Relaxed crystal structures

Mn6FeCo (P4/mmm), relaxed in r2SCAN:
{"group": "P4/mmm", "cell": {"a": 5.597, "c": 3.252}, "sites": [["Mn", "2e", 0, 0.5, 0.5], ["Mn", "4j", 0.2491, 0.2491, 0], ["Fe", "1b", 0, 0, 0.5], ["Co", "1d", 0.5, 0.5, 0.5]]}
